Relaxed point defects in GaAl3N4 (Pm)

Each is one defect in a periodic cell, named by the atoms that it adds and removes. Nearby atoms may have rearranged, and its site needn't be the most stable one. Unless it was free, the lattice is the bulk crystal's, which may come from another functional.

Mn in place of one Ga atom (Al24Ga7MnN32, charge +4), loosely relaxed in r2SCAN:
64
Lattice="-5.0348 6.2501 -5.4107 -5.0348 -6.2501 -5.4107 -5.0419 6.2501 5.4104" pbc="T T T"
N -8.171 -1.567 -8.13
Al -10.038 1.637 -8.107
N -8.17 1.567 -8.13
N -10.705 1.55 -6.381
Al -12.592 4.603 -6.379
N -10.732 4.693 -6.35
Al -7.556 -1.562 -6.316
Al -7.557 1.561 -6.316
Al -7.651 4.698 -6.321
Ga -4.995 -3.036 -5.355
Ga -10.057 -0.001 -5.43
N -8.104 -0.001 -5.414
Ga -4.996 3.035 -5.356
Ga -10.076 3.12 -5.415
N -8.1 3.13 -5.421
N -5.582 6.251 -3.762
N -5.667 -3.118 -3.572
Al -7.538 -0.001 -3.617
N -5.647 -0.001 -3.577
Al -12.584 3.115 -3.595
N -10.69 3.108 -3.557
Al -7.566 3.133 -3.612
N -5.668 3.118 -3.572
N -10.717 6.25 -3.583
Al -7.657 6.25 -3.621
Al -12.589 6.25 -3.504
Al -10.045 1.543 -2.795
N -8.177 -1.558 -2.719
N -3.122 -1.563 -2.703
Al -5.036 -1.543 -2.707
Al -5.037 1.541 -2.707
N -8.177 1.558 -2.719
N -3.123 1.563 -2.703
Al -5.003 4.613 -2.696
Al -10.073 4.682 -2.723
N -8.161 4.693 -2.725
Al -10.073 7.817 -2.723
N -8.161 7.806 -2.725
Al -7.557 1.647 -0.968
N -10.71 4.669 -0.962
N -5.67 4.699 -0.97
N -10.71 7.829 -0.961
N -5.698 1.556 -0.94
Al -2.616 1.552 -0.91
Al -7.558 4.711 -0.928
Al -7.558 7.789 -0.929
N -10.629 1.404 -0.845
N -10.628 11.094 -0.845
N -8.342 0 -0.011
Ga -5.065 -0.001 -0.001
N -3.099 0 -0.008
N -8.113 3.132 0
Ga -5.041 3.129 -0.003
N -3.065 3.12 -0.01
Ga -10.071 6.249 -0.004
N -8.117 6.25 -0.004
N -8.114 9.368 -0.001
Al -7.548 3.135 1.816
Al -2.531 3.117 1.799
Al -7.575 6.25 1.801
N -5.676 6.249 1.84
N -5.654 3.141 1.854
Al -5.009 4.705 2.616
Mn -5.042 6.249 5.402

Mn in place of one Ga atom (Al24Ga7MnN32, charge +2, atomic moments summing to 1.9 μB), relaxed in r2SCAN:
64
Lattice="-5.0348 6.2501 -5.4107 -5.0348 -6.2501 -5.4107 -5.0419 6.2501 5.4104" pbc="T T T"
N -8.169 -1.57 -8.127
Al -10.048 1.607 -8.126
N -8.168 1.569 -8.128
N -10.702 1.552 -6.382
Al -12.612 4.647 -6.352
Al -7.556 -1.565 -6.325
Al -7.557 1.564 -6.325
N -10.732 4.696 -6.348
Al -7.602 4.698 -6.321
Ga -5.004 -3.082 -5.375
Ga -10.061 0 -5.426
N -8.102 0 -5.419
Ga -10.076 3.121 -5.417
N -8.103 3.132 -5.42
Ga -5.004 3.082 -5.375
N -5.618 6.25 -3.688
N -5.661 -3.116 -3.568
Al -7.545 0 -3.614
N -5.65 -0.001 -3.573
N -10.692 3.108 -3.557
Al -7.562 3.127 -3.609
N -5.661 3.115 -3.568
Al -12.616 6.249 -3.559
N -10.722 6.25 -3.58
Al -7.608 6.25 -3.618
Al -10.053 1.542 -2.757
N -8.173 -1.562 -2.721
Al -5.041 -1.551 -2.705
N -3.128 -1.56 -2.703
Al -5.042 1.55 -2.705
N -8.174 1.561 -2.722
N -3.128 1.56 -2.703
Al -5.013 4.643 -2.715
Al -10.076 4.685 -2.723
N -8.166 4.693 -2.724
Al -10.076 7.815 -2.722
N -8.166 7.806 -2.723
N -10.707 4.67 -0.957
N -5.668 4.696 -0.971
N -10.707 7.829 -0.957
N -10.663 1.469 -0.887
Al -7.578 1.603 -0.942
N -5.698 1.553 -0.937
Al -2.567 1.552 -0.91
Al -7.557 4.7 -0.924
Al -7.557 7.799 -0.924
N -10.663 11.03 -0.888
N -8.265 0 -0.01
Ga -5.051 0 0
N -3.089 0 -0.006
Mn -0.02 -0.001 -0.01
N -8.108 3.134 -0.002
Ga -5.042 3.128 -0.006
N -3.068 3.118 -0.01
Ga -10.071 6.25 -0.004
N -8.114 6.25 -0.006
N -8.107 9.365 -0.002
Al -7.555 3.134 1.813
Al -2.527 3.123 1.802
N -5.667 6.25 1.832
Al -7.569 6.25 1.802
Al -7.555 9.365 1.813
N -5.656 3.141 1.854
Al -5.017 4.707 2.653

Mn in place of one Ga atom (Al24Ga7MnN32, atomic moments summing to 3.7 μB), loosely relaxed in r2SCAN:
64
Lattice="-5.0348 6.2501 -5.4107 -5.0348 -6.2501 -5.4107 -5.0419 6.2501 5.4104" pbc="T T T"
N -8.169 -1.565 -8.12
Al -10.072 1.556 -8.113
N -8.17 1.565 -8.119
N -10.709 1.569 -6.351
N -10.701 4.687 -6.366
Al -7.556 -1.567 -6.328
Al -7.557 1.565 -6.327
Al -12.59 4.7 -6.331
Al -7.587 4.694 -6.334
Ga -10.071 -0.001 -5.423
N -8.105 -0.001 -5.418
Ga -10.071 3.129 -5.415
N -8.107 3.127 -5.415
Ga -5.033 3.139 -5.406
N -8.122 6.249 -5.41
N -5.659 -3.134 -3.57
Al -7.558 0 -3.606
N -5.659 -0.002 -3.575
N -10.699 3.128 -3.573
Al -7.559 3.128 -3.604
N -5.658 3.129 -3.568
N -10.693 6.25 -3.559
Al -7.559 6.246 -3.598
Al -12.598 6.252 -3.598
N -5.669 6.242 -3.52
N -8.176 -1.562 -2.718
Al -5.042 -1.565 -2.721
N -3.143 -1.562 -2.725
Al -10.069 1.557 -2.743
N -8.172 1.563 -2.721
Al -5.04 1.562 -2.721
N -3.14 1.561 -2.725
Al -10.075 4.686 -2.715
N -8.177 4.681 -2.712
Al -5.036 4.687 -2.701
Al -10.074 7.813 -2.714
N -8.175 7.815 -2.713
N -10.723 1.544 -0.986
N -5.663 1.565 -0.956
N -10.742 10.953 -0.978
Al -7.551 1.559 -0.922
Al -2.544 1.551 -0.924
N -10.708 4.674 -0.949
Al -7.56 4.686 -0.918
N -5.672 4.679 -0.939
N -10.708 7.824 -0.948
Al -7.561 7.817 -0.919
N -8.067 0.011 0.005
Ga -5.05 0.001 0.002
Ga -10.069 3.112 0.003
N -8.112 3.12 -0.008
Ga -5.034 3.12 -0.003
N -3.068 3.12 -0.006
Ga -10.073 6.25 -0.005
N -8.114 6.251 -0.011
N -8.115 9.385 -0.009
Al -7.565 3.122 1.806
N -5.662 3.122 1.84
Al -2.526 3.121 1.808
Al -7.566 6.249 1.799
N -5.665 6.25 1.826
Al -7.565 9.378 1.805
Al -5.041 4.694 2.675
Mn -5.058 6.251 5.39

Mn in place of one Ga atom (Al24Ga7MnN32, charge -2, atomic moments summing to 3.9 μB), loosely relaxed in r2SCAN:
64
Lattice="-5.0348 6.2501 -5.4107 -5.0348 -6.2501 -5.4107 -5.0419 6.2501 5.4104" pbc="T T T"
N -8.141 -1.569 -8.102
Al -10.078 1.567 -8.121
N -8.162 1.569 -8.118
N -10.697 1.576 -6.354
N -10.687 4.685 -6.372
Al -7.599 4.687 -6.355
Al -7.541 -1.563 -6.32
Al -7.527 1.588 -6.318
Al -12.586 4.694 -6.311
Ga -10.067 -0.004 -5.453
N -8.098 0.008 -5.419
Ga -10.085 3.126 -5.405
N -8.133 3.127 -5.407
Ga -10.097 6.255 -5.397
Ga -4.997 3.326 -5.34
Mn -4.981 6.024 -5.319
N -5.668 -3.122 -3.572
Al -7.57 0.002 -3.6
N -5.671 -0.006 -3.57
Al -12.591 3.126 -3.603
N -10.694 3.131 -3.563
Al -7.585 3.115 -3.596
Al -12.593 6.243 -3.609
Al -7.574 6.257 -3.596
N -5.719 3.068 -3.512
N -10.684 6.259 -3.534
N -5.741 6.295 -3.428
N -3.173 -1.563 -2.756
Al -5.028 4.694 -2.825
N -8.181 -1.565 -2.718
Al -5.054 -1.566 -2.731
Al -10.095 1.55 -2.693
N -8.196 1.55 -2.715
Al -5.043 1.547 -2.71
N -3.141 1.553 -2.725
Al -10.087 4.688 -2.695
N -8.198 4.681 -2.713
Al -10.089 7.841 -2.686
N -8.198 7.828 -2.71
N -10.838 10.864 -1.122
N -10.726 1.598 -0.975
N -5.659 1.558 -0.956
N -5.65 4.678 -0.986
Al -2.492 1.548 -0.915
Al -7.556 1.556 -0.921
N -10.7 4.709 -0.929
Al -7.539 4.685 -0.936
Al -7.55 7.808 -0.928
N -10.685 7.87 -0.91
N -7.959 0.013 -0.005
N -3.101 -0.002 -0.001
Ga -10.081 3.094 -0.017
N -8.107 3.129 -0.02
Ga -5.028 3.124 -0.037
N -3.068 3.124 -0.003
N -8.103 6.245 -0.019
Ga -10.073 6.286 -0.004
N -8.048 9.351 -0.011
Al -7.565 3.125 1.79
N -5.667 3.113 1.791
Al -2.531 3.12 1.808
Al -7.561 6.246 1.793
N -5.662 6.255 1.798
Al -5.06 4.683 2.652

Mn in place of one Ga atom (Al24Ga7MnN32, charge -4, atomic moments summing to 2.6 μB), loosely relaxed in r2SCAN:
64
Lattice="-5.0348 6.2501 -5.4107 -5.0348 -6.2501 -5.4107 -5.0419 6.2501 5.4104" pbc="T T T"
Mn -9.845 0.001 -10.405
Al -10.009 1.484 -8.314
N -8.066 -1.644 -8.042
N -8.064 1.641 -8.041
N -10.663 1.562 -6.432
Al -12.572 4.678 -6.351
N -10.679 4.668 -6.381
Al -7.495 -1.601 -6.284
Al -7.493 1.602 -6.283
Al -7.555 4.715 -6.339
Ga -10.048 0 -5.496
Ga -10.064 3.101 -5.452
N -8.073 0 -5.411
N -8.111 3.149 -5.395
Ga -10.177 6.25 -5.393
Ga -4.982 -3.358 -5.334
Ga -4.98 3.368 -5.331
Al -7.565 -0.001 -3.592
N -5.666 -0.001 -3.561
Al -12.579 3.112 -3.611
N -10.691 3.104 -3.607
Al -7.587 3.142 -3.589
Al -12.777 6.25 -3.635
Al -7.742 6.25 -3.605
N -5.717 -3.092 -3.521
N -5.719 3.091 -3.518
N -10.747 6.249 -3.524
N -5.987 6.248 -3.396
Al -4.977 4.763 -2.899
N -3.155 -1.544 -2.753
N -3.154 1.543 -2.751
N -8.196 -1.565 -2.731
Al -5.044 -1.568 -2.727
Al -10.098 1.541 -2.716
N -8.196 1.562 -2.732
Al -5.045 1.566 -2.726
Al -10.161 4.661 -2.675
N -8.278 4.66 -2.703
Al -10.162 7.838 -2.674
N -8.277 7.839 -2.703
N -10.778 1.555 -1.042
N -5.645 1.582 -0.97
Al -7.525 4.695 -0.968
N -5.629 4.687 -1.019
Al -7.525 7.803 -0.968
N -10.78 10.944 -1.047
Al -2.52 1.533 -0.927
Al -7.537 1.573 -0.941
N -10.663 4.637 -0.871
N -10.662 7.865 -0.869
N -7.873 0 -0.113
N -3.178 -0.001 -0.024
Ga -5.029 3.147 -0.041
N -3.076 3.101 0.015
N -8.041 3.15 -0.028
N -8.079 6.249 -0.033
Ga -10.056 6.251 -0.005
N -8.038 9.349 -0.029
Al -7.545 3.136 1.8
N -5.657 3.144 1.802
Al -2.552 3.107 1.82
Al -7.549 6.25 1.778
N -5.653 6.25 1.769
Al -5.063 4.707 2.694

Mn in place of one Ga atom (Al24Ga7MnN32, charge -3, atomic moments summing to 3.1 μB), loosely relaxed in r2SCAN:
64
Lattice="-5.0348 6.2501 -5.4107 -5.0348 -6.2501 -5.4107 -5.0419 6.2501 5.4104" pbc="T T T"
N -8.134 -1.57 -8.101
Al -10.072 1.542 -8.146
N -8.157 1.589 -8.097
N -10.684 1.554 -6.376
N -10.755 4.689 -6.367
Al -7.533 -1.564 -6.317
Al -7.522 1.617 -6.307
Al -12.747 4.718 -6.278
Al -7.725 4.695 -6.348
Ga -10.052 -0.005 -5.451
N -8.084 0.018 -5.428
Ga -10.146 3.126 -5.408
N -8.183 3.124 -5.389
Ga -10.159 6.257 -5.387
N -8.194 6.258 -5.395
N -5.665 -3.138 -3.578
Al -7.562 0.002 -3.607
N -5.67 0.008 -3.573
Al -12.572 3.108 -3.582
Al -7.58 3.115 -3.599
Al -12.58 6.269 -3.57
Al -7.543 6.254 -3.615
N -10.678 3.129 -3.536
N -5.714 3.07 -3.516
N -10.676 6.262 -3.5
N -5.705 6.279 -3.497
N -8.161 -1.572 -2.778
N -3.232 -1.563 -2.772
Al -5.023 4.699 -2.848
Al -5.106 -1.568 -2.726
Al -10.082 1.537 -2.683
N -8.184 1.548 -2.708
N -3.132 1.54 -2.706
Al -5.036 1.557 -2.711
Al -10.068 4.691 -2.685
N -8.179 4.685 -2.711
N -8.181 7.822 -2.71
Al -10.074 7.852 -2.679
N -11.015 10.888 -1.16
N -10.707 1.568 -0.963
N -5.651 1.577 -0.959
N -5.636 4.682 -0.99
Al -2.478 1.52 -0.903
Al -7.54 1.578 -0.907
N -10.691 4.708 -0.922
Al -7.526 4.687 -0.936
Al -7.529 7.791 -0.925
N -10.673 7.897 -0.904
Mn -9.898 12.105 -0.102
Ga -10.074 3.078 -0.017
N -8.101 3.147 -0.016
Ga -5.015 3.129 -0.031
N -3.056 3.114 -0.016
N -8.097 6.235 -0.019
Ga -10.066 6.301 -0.004
N -7.972 9.289 0.03
Ga -9.994 9.655 0.047
N -7.899 0.089 0.061
Al -7.562 3.136 1.801
N -5.656 3.126 1.799
Al -2.52 3.114 1.795
Al -7.563 6.236 1.801
N -5.658 6.251 1.795
Al -5.046 4.697 2.712

Mn in place of one Ga atom (Al24Ga7MnN32, charge -1, atomic moments summing to 4.5 μB), relaxed in r2SCAN:
64
Lattice="-5.0348 6.2501 -5.4107 -5.0348 -6.2501 -5.4107 -5.0419 6.2501 5.4104" pbc="T T T"
N -8.172 -1.563 -8.122
Al -10.082 1.554 -8.118
N -8.171 1.562 -8.122
N -10.691 4.681 -6.375
Al -7.556 -1.563 -6.328
N -10.708 1.572 -6.344
Al -7.556 1.563 -6.328
Al -12.585 4.695 -6.328
Al -7.552 4.684 -6.335
N -8.112 0 -5.415
Ga -10.069 3.131 -5.416
N -8.112 3.121 -5.413
Mn -15.094 6.249 -5.401
N -5.661 -3.126 -3.569
Al -7.566 0 -3.602
N -5.664 -0.001 -3.572
N -10.701 3.137 -3.585
Al -7.562 3.126 -3.605
N -5.661 3.125 -3.569
Al -12.591 6.249 -3.612
N -10.683 6.25 -3.562
Al -7.557 6.25 -3.597
N -5.702 6.25 -3.455
N -8.175 -1.565 -2.72
Al -5.039 -1.565 -2.724
N -3.144 -1.562 -2.729
Al -10.084 1.571 -2.716
N -8.175 1.564 -2.72
Al -5.04 1.564 -2.724
N -3.145 1.561 -2.729
Al -10.08 4.687 -2.712
N -8.185 4.679 -2.711
Al -5.048 4.695 -2.707
Al -10.08 7.813 -2.711
N -8.185 7.821 -2.71
N -10.747 1.644 -1.005
N -5.657 1.567 -0.964
N -10.746 10.855 -1.006
Al -7.551 1.554 -0.917
Al -2.518 1.566 -0.924
N -10.713 4.701 -0.949
Al -7.56 4.684 -0.919
N -5.674 4.677 -0.934
N -10.713 7.799 -0.949
Al -7.56 7.816 -0.919
N -7.99 0 -0.006
Ga -5.047 -0.001 -0.007
N -3.079 0 -0.006
Ga -10.082 3.117 -0.012
N -8.113 3.123 -0.009
Ga -5.035 3.118 -0.006
N -3.078 3.129 -0.002
Ga -10.075 6.25 -0.004
N -8.11 6.25 -0.008
Ga -5.043 6.25 -0.006
Ga -10.082 9.382 -0.012
N -8.112 9.376 -0.009
Al -7.566 3.121 1.802
N -5.666 3.111 1.825
Al -2.527 3.123 1.806
Al -7.562 6.25 1.804
N -5.662 6.25 1.837
Al -7.566 9.379 1.803
Al -5.049 4.678 2.694

Mn in place of one Ga atom (Al24Ga7MnN32, charge +1, atomic moments summing to 2.8 μB), loosely relaxed in r2SCAN:
64
Lattice="-5.0348 6.2501 -5.4107 -5.0348 -6.2501 -5.4107 -5.0419 6.2501 5.4104" pbc="T T T"
N -8.168 -1.571 -8.118
Al -10.057 1.584 -8.105
N -8.168 1.57 -8.118
N -10.706 1.569 -6.357
N -10.725 4.703 -6.355
Al -7.554 -1.569 -6.325
Al -7.554 1.568 -6.325
Al -12.615 4.669 -6.344
Al -7.574 4.699 -6.336
Ga -5.022 -3.121 -5.397
Ga -10.066 0 -5.428
N -8.102 -0.001 -5.423
Ga -10.073 3.133 -5.415
N -8.098 3.137 -5.421
Ga -5.022 3.12 -5.397
N -13.26 6.25 -5.402
Ga -10.069 6.25 -5.407
N -8.1 6.25 -5.41
Mn -5.078 6.25 -5.397
N -5.658 -3.128 -3.568
Al -7.55 0 -3.616
N -5.654 0 -3.576
N -10.694 3.122 -3.569
Al -7.559 3.131 -3.606
N -5.658 3.127 -3.568
Al -12.625 6.25 -3.573
N -10.721 6.25 -3.578
Al -7.568 6.25 -3.597
N -5.617 6.25 -3.561
Al -10.063 1.55 -2.759
N -8.172 -1.561 -2.725
Al -5.043 -1.557 -2.715
N -3.136 -1.561 -2.714
N -8.172 1.56 -2.725
Al -5.043 1.556 -2.715
N -3.136 1.56 -2.714
Al -10.078 4.688 -2.721
N -8.172 4.69 -2.717
Al -5.022 4.666 -2.694
Al -10.078 7.811 -2.721
N -8.172 7.81 -2.717
N -10.682 1.501 -0.964
N -10.706 4.672 -0.954
N -10.706 7.827 -0.954
N -10.682 10.999 -0.965
N -5.69 1.546 -0.944
Al -7.58 1.58 -0.933
Al -2.539 1.551 -0.925
Al -7.56 4.691 -0.919
N -5.671 4.68 -0.946
Al -7.56 7.809 -0.92
N -8.114 3.124 -0.004
Ga -5.038 3.116 -0.004
N -3.064 3.112 -0.01
Ga -10.07 6.25 -0.006
N -8.113 6.25 -0.009
N -8.114 9.376 -0.004
Al -7.56 3.127 1.81
N -5.659 3.127 1.842
Al -2.524 3.119 1.805
Al -7.566 6.25 1.798
N -5.665 6.25 1.82
Al -7.56 9.373 1.81
Al -5.028 4.7 2.652

Mn in place of one Ga atom (Al24Ga7MnN32, charge +3, atomic moments summing to 1.1 μB), loosely relaxed in r2SCAN:
64
Lattice="-5.0348 6.2501 -5.4107 -5.0348 -6.2501 -5.4107 -5.0419 6.2501 5.4104" pbc="T T T"
N -8.167 -1.562 -8.135
Al -10.042 1.611 -8.139
N -8.168 1.573 -8.135
N -10.711 1.553 -6.39
Al -12.622 4.65 -6.363
N -10.736 4.7 -6.357
Al -7.554 -1.559 -6.336
Al -7.555 1.571 -6.336
Al -7.604 4.705 -6.331
Ga -5.008 -3.075 -5.379
Ga -10.049 0.005 -5.404
N -8.107 0.006 -5.422
Ga -10.064 3.128 -5.399
N -8.107 3.136 -5.424
Ga -5.006 3.085 -5.38
Ga -10.077 6.254 -5.397
N -5.623 6.254 -3.697
N -5.662 -3.111 -3.571
Al -7.545 0.005 -3.616
N -5.652 0.005 -3.576
N -10.693 3.112 -3.562
Al -7.562 3.133 -3.612
N -5.662 3.122 -3.571
Al -12.615 6.257 -3.565
N -10.723 6.256 -3.587
Al -7.61 6.256 -3.622
Al -10.053 1.548 -2.755
N -8.176 -1.555 -2.726
N -3.126 -1.555 -2.709
Al -5.033 -1.545 -2.719
N -8.177 1.566 -2.726
Al -5.033 1.553 -2.72
N -3.126 1.567 -2.709
Al -10.075 4.69 -2.722
N -8.169 4.698 -2.731
Al -5.006 4.65 -2.728
Al -10.075 7.82 -2.722
N -8.169 7.813 -2.73
Al -7.586 1.613 -0.953
N -10.709 4.676 -0.961
N -5.677 4.709 -0.979
N -10.709 7.834 -0.961
N -10.659 1.474 -0.884
N -5.702 1.562 -0.947
Al -2.571 1.558 -0.919
Al -7.575 4.708 -0.933
Al -7.575 7.804 -0.933
N -10.663 11.037 -0.883
N -8.274 0.005 -0.014
N -3.093 0.006 -0.012
Mn -0.021 0.005 -0.015
N -8.109 3.138 -0.007
Ga -5.03 3.132 0.012
N -3.072 3.127 -0.013
Ga -10.075 6.255 -0.008
N -8.117 6.256 -0.011
N -8.109 9.373 -0.007
Al -7.556 3.14 1.808
N -5.658 3.149 1.849
Al -2.528 3.129 1.799
Al -7.571 6.256 1.796
N -5.669 6.255 1.832
Al -7.556 9.372 1.807
Al -5.017 4.712 2.655
